Relaxed point defects in Sc5Ni2Sn (I4/mcm)

Each is one defect in a periodic cell, named by the atoms that it adds and removes. Nearby atoms may have rearranged, and its site needn't be the most stable one. Unless it was free, the lattice is the bulk crystal's, which may come from another functional.

One interstitial H atom (HNi8Sc20Sn4, net moment 0.9 μB), relaxed in r2SCAN with the lattice free:
33
Lattice="3.5633 -3.5633 -6.2316 -3.5639 3.5639 -6.2331 7.2295 7.2306 -12.4647" pbc="T T T"
Sc 6.042 4.807 -20.422
Sc 4.733 8.401 -20.366
Sc 10.726 3.704 -18.7
Ni 8.076 4.616 -18.682
Ni 4.531 6.318 -18.727
Sc 7.167 7.269 -18.701
Sc 6.027 4.822 -17.026
Sc 4.709 8.375 -17.014
Sn 3.558 3.679 -15.585
H 3.589 7.26 -15.605
Sc 4.7 6.149 -14.191
Sc 2.389 1.23 -14.146
Sc 6.012 2.551 -14.133
Sc 1.106 4.773 -14.122
Sc 7.144 0.118 -12.467
Ni 4.458 1 -12.479
Ni 0.91 2.709 -12.455
Sc 3.581 3.686 -12.468
Ni 6.213 4.636 -12.495
Ni 2.67 6.336 -12.451
Sc 2.401 1.217 -10.797
Sc 6.037 2.575 -10.781
Sc 1.122 4.789 -10.797
Sc 4.715 6.133 -10.794
Sn -0.044 0.045 -9.353
Sn 3.574 3.663 -9.353
Sc 2.41 -1.051 -7.889
Sc 1.124 2.495 -7.915
Ni 2.604 1.014 -6.222
Ni -0.945 2.724 -6.247
Sc 2.393 -1.067 -4.564
Sc 1.11 2.508 -4.565
Sn -0.06 0.06 -3.121
